Relaxed structures: P63/mmc MoSe2(0001) on Fm-3m PbS(100)

9 cells of MoSe2(0001) on 5 of PbS(100), with [1-100] along [001]; the film is strained by +3.7% and −0.2% in the plane and −0.6% along its normal. The learned potential PET-MAD placed the film on the substrate, for up to three pairs of terminations. DFT then relaxed up to 6 Å on each side of the interface, with the rest of the substrate held and the rest of the film rigid, and the same atoms of each slab alone.

The interface (36 Mo, 40 Pb, 40 S and 72 Se atoms), relaxed in r2SCAN+rVV10:
188
Lattice="4.2033 4.2033 0 -12.6099 8.4066 0 0 0 60.48" pbc="T T F"
S 0.006 0.008 6.816
Pb -2.097 2.104 6.769
S -4.197 4.211 6.816
S 0.006 4.211 6.816
Pb -6.301 6.307 6.769
Pb -2.097 6.307 6.769
S -8.401 8.414 6.816
S -4.197 8.414 6.816
Pb -10.504 10.511 6.769
Pb -6.301 10.511 6.769
S -2.097 2.099 9.546
S -6.3 6.302 9.546
S -2.097 6.302 9.546
S -10.503 10.505 9.546
S -6.3 10.505 9.546
Pb -4.201 4.201 9.59
Pb 0.003 4.201 9.59
Pb -8.404 8.404 9.59
Pb -4.201 8.404 9.59
Pb -8.404 12.607 9.59
S 0 0 12.699
Pb -2.102 2.102 12.699
Pb 2.102 2.102 12.699
S -4.203 4.203 12.699
S 0 4.203 12.699
Pb -6.305 6.305 12.699
Pb -2.102 6.305 12.699
S -8.407 8.407 12.699
S -4.203 8.407 12.699
Pb -6.305 10.508 12.699
Pb 0 0 15.671
S -2.102 2.102 15.671
S 2.102 2.102 15.671
Pb -4.203 4.203 15.671
Pb 0 4.203 15.671
S -6.305 6.305 15.671
S -2.102 6.305 15.671
Pb -8.407 8.407 15.671
Pb -4.203 8.407 15.671
S -6.305 10.508 15.671
S 0 0 18.644
Pb -2.102 2.102 18.644
Pb 2.102 2.102 18.644
S -4.203 4.203 18.644
S 0 4.203 18.644
Pb -6.305 6.305 18.644
Pb -2.102 6.305 18.644
S -8.407 8.407 18.644
S -4.203 8.407 18.644
Pb -6.305 10.508 18.644
Pb 0 0 21.616
S -2.102 2.102 21.616
S 2.102 2.102 21.616
Pb -4.203 4.203 21.616
Pb 0 4.203 21.616
S -6.305 6.305 21.616
S -2.102 6.305 21.616
Pb -8.407 8.407 21.616
Pb -4.203 8.407 21.616
S -6.305 10.508 21.616
Pb -2.103 2.099 24.713
Pb 2.098 2.096 24.71
Pb -6.307 6.301 24.712
Pb -2.106 6.301 24.711
Pb -6.307 10.506 24.713
S 0.004 0.006 24.757
S -4.202 4.207 24.758
S -0.01 4.195 24.763
S -8.414 8.401 24.763
S -4.206 8.405 24.761
S -2.12 2.088 27.491
S 2.116 2.12 27.487
S -6.304 6.307 27.489
S -2.095 6.322 27.488
S -6.32 10.503 27.491
Pb -4.223 4.179 27.558
Pb 0.014 4.206 27.558
Pb -8.403 8.405 27.56
Pb -4.208 8.389 27.56
Pb -8.43 12.578 27.559
Se -1.162 3.28 30.829
Se 2.105 4.205 30.819
Se -6.768 4.667 30.821
Se -3.508 5.61 30.823
Se -0.23 6.544 30.821
Se -9.098 7.011 30.828
Se -5.835 7.949 30.825
Se -11.441 9.34 30.823
Se -8.177 10.281 30.819
Mo -0.708 1.396 32.46
Mo -3.044 3.734 32.462
Mo 0.231 4.669 32.464
Mo -5.381 6.067 32.46
Mo -2.108 6.998 32.46
Mo -10.982 7.465 32.459
Mo -7.712 8.407 32.463
Mo -4.439 9.336 32.463
Mo -10.05 10.736 32.459
Se -1.164 3.275 34.098
Se 2.106 4.207 34.099
Se -6.768 4.672 34.098
Se -3.504 5.609 34.098
Se -0.231 6.544 34.099
Se -9.103 7.011 34.098
Se -5.835 7.945 34.099
Se -11.441 9.343 34.096
Se -8.173 10.281 34.098
Se -0.729 1.374 37.316
Se -3.064 3.71 37.316
Se 0.205 4.644 37.316
Se -5.4 6.045 37.316
Se -2.13 6.979 37.316
Se -11.004 7.446 37.316
Se -7.735 8.38 37.316
Se -4.465 9.314 37.316
Se -10.07 10.715 37.316
Mo -1.187 3.251 38.958
Mo 2.082 4.185 38.958
Mo -6.791 4.652 38.958
Mo -3.522 5.586 38.958
Mo -0.253 6.52 38.958
Mo -9.126 6.987 38.958
Mo -5.857 7.921 38.958
Mo -11.462 9.323 38.958
Mo -8.192 10.257 38.958
Se -0.729 1.374 40.601
Se -3.065 3.709 40.601
Se 0.205 4.643 40.601
Se -5.4 6.044 40.601
Se -2.131 6.978 40.601
Se -11.004 7.445 40.601
Se -7.735 8.379 40.601
Se -4.466 9.313 40.601
Se -10.07 10.714 40.601
Se -1.183 3.252 43.845
Se 2.086 4.186 43.845
Se -6.788 4.654 43.845
Se -3.519 5.588 43.845
Se -0.249 6.522 43.845
Se -9.123 6.989 43.845
Se -5.854 7.923 43.845
Se -11.458 9.324 43.845
Se -8.189 10.258 43.845
Mo -0.725 1.376 45.486
Mo -3.061 3.711 45.486
Mo 0.209 4.645 45.486
Mo -5.396 6.046 45.486
Mo -2.127 6.98 45.486
Mo -11 7.447 45.486
Mo -7.731 8.381 45.486
Mo -4.462 9.315 45.486
Mo -10.066 10.716 45.486
Se -1.182 3.252 47.127
Se 2.087 4.186 47.127
Se -6.787 4.653 47.127
Se -3.517 5.587 47.127
Se -0.248 6.521 47.127
Se -9.122 6.988 47.127
Se -5.852 7.922 47.127
Se -11.457 9.323 47.127
Se -8.188 10.258 47.127
Se -0.751 1.359 50.372
Se -3.086 3.694 50.372
Se 0.183 4.628 50.372
Se -5.421 6.03 50.372
Se -2.152 6.964 50.372
Se -11.025 7.431 50.372
Se -7.756 8.365 50.372
Se -4.487 9.299 50.372
Se -10.091 10.7 50.372
Mo -1.207 3.238 52.004
Mo 2.062 4.172 52.004
Mo -6.811 4.639 52.004
Mo -3.542 5.573 52.004
Mo -0.273 6.507 52.004
Mo -9.146 6.974 52.004
Mo -5.877 7.908 52.004
Mo -11.482 9.309 52.004
Mo -8.212 10.243 52.004
Se -0.749 1.359 53.641
Se -3.084 3.695 53.641
Se 0.186 4.629 53.641
Se -5.419 6.03 53.641
Se -2.15 6.964 53.641
Se -11.023 7.431 53.641
Se -7.754 8.365 53.641
Se -4.485 9.299 53.641
Se -10.089 10.7 53.641

The strained slab of P63/mmc MoSe2(0001) alone (36 Mo and 72 Se atoms), relaxed in r2SCAN+rVV10:
108
Lattice="4.2033 4.2033 0 -12.6099 8.4066 0 0 0 36" pbc="T T F"
Se -1.163 3.274 6.586
Se 2.106 4.208 6.586
Se -6.767 4.675 6.586
Se -3.498 5.609 6.586
Se -0.229 6.543 6.586
Se -9.103 7.01 6.586
Se -5.833 7.944 6.586
Se -11.438 9.345 6.586
Se -8.169 10.28 6.586
Mo -0.705 1.397 8.222
Mo -3.04 3.732 8.222
Mo 0.229 4.666 8.222
Mo -5.375 6.068 8.222
Mo -2.106 7.002 8.222
Mo -10.979 7.469 8.222
Mo -7.71 8.403 8.222
Mo -4.441 9.337 8.222
Mo -10.046 10.738 8.222
Se -1.163 3.274 9.86
Se 2.106 4.208 9.86
Se -6.767 4.675 9.859
Se -3.498 5.609 9.86
Se -0.229 6.543 9.86
Se -9.103 7.01 9.859
Se -5.833 7.944 9.859
Se -11.438 9.345 9.86
Se -8.169 10.28 9.86
Se -0.736 1.369 13.096
Se -3.071 3.704 13.096
Se 0.198 4.638 13.096
Se -5.406 6.039 13.096
Se -2.137 6.973 13.096
Se -11.01 7.44 13.096
Se -7.741 8.374 13.096
Se -4.472 9.308 13.096
Se -10.076 10.709 13.096
Mo -1.193 3.245 14.738
Mo 2.076 4.179 14.738
Mo -6.798 4.646 14.738
Mo -3.528 5.58 14.738
Mo -0.259 6.515 14.738
Mo -9.133 6.982 14.738
Mo -5.864 7.916 14.738
Mo -11.468 9.317 14.738
Mo -8.199 10.251 14.738
Se -0.736 1.368 16.381
Se -3.071 3.703 16.381
Se 0.198 4.637 16.381
Se -5.406 6.038 16.381
Se -2.137 6.972 16.381
Se -11.011 7.439 16.381
Se -7.741 8.373 16.381
Se -4.472 9.307 16.381
Se -10.077 10.709 16.381
Se -1.19 3.247 19.624
Se 2.079 4.181 19.624
Se -6.794 4.648 19.624
Se -3.525 5.582 19.624
Se -0.256 6.516 19.624
Se -9.129 6.983 19.624
Se -5.86 7.917 19.624
Se -11.465 9.318 19.624
Se -8.195 10.252 19.624
Mo -0.732 1.37 21.266
Mo -3.067 3.705 21.266
Mo 0.202 4.639 21.266
Mo -5.402 6.04 21.266
Mo -2.133 6.974 21.266
Mo -11.007 7.441 21.266
Mo -7.737 8.375 21.266
Mo -4.468 9.309 21.266
Mo -10.073 10.71 21.266
Se -1.189 3.246 22.907
Se 2.081 4.18 22.907
Se -6.793 4.647 22.907
Se -3.524 5.582 22.907
Se -0.255 6.516 22.907
Se -9.128 6.983 22.907
Se -5.859 7.917 22.907
Se -11.463 9.318 22.907
Se -8.194 10.252 22.907
Se -0.757 1.353 26.152
Se -3.092 3.689 26.152
Se 0.177 4.623 26.152
Se -5.428 6.024 26.152
Se -2.158 6.958 26.152
Se -11.032 7.425 26.152
Se -7.763 8.359 26.152
Se -4.493 9.293 26.152
Se -10.098 10.694 26.152
Mo -1.213 3.232 27.783
Mo 2.056 4.166 27.783
Mo -6.818 4.633 27.783
Mo -3.549 5.567 27.783
Mo -0.279 6.501 27.783
Mo -9.153 6.968 27.783
Mo -5.884 7.902 27.783
Mo -11.488 9.303 27.783
Mo -8.219 10.237 27.783
Se -0.755 1.354 29.421
Se -3.09 3.689 29.421
Se 0.179 4.623 29.421
Se -5.425 6.024 29.421
Se -2.156 6.958 29.421
Se -11.03 7.425 29.421
Se -7.761 8.359 29.421
Se -4.491 9.293 29.421
Se -10.096 10.694 29.421
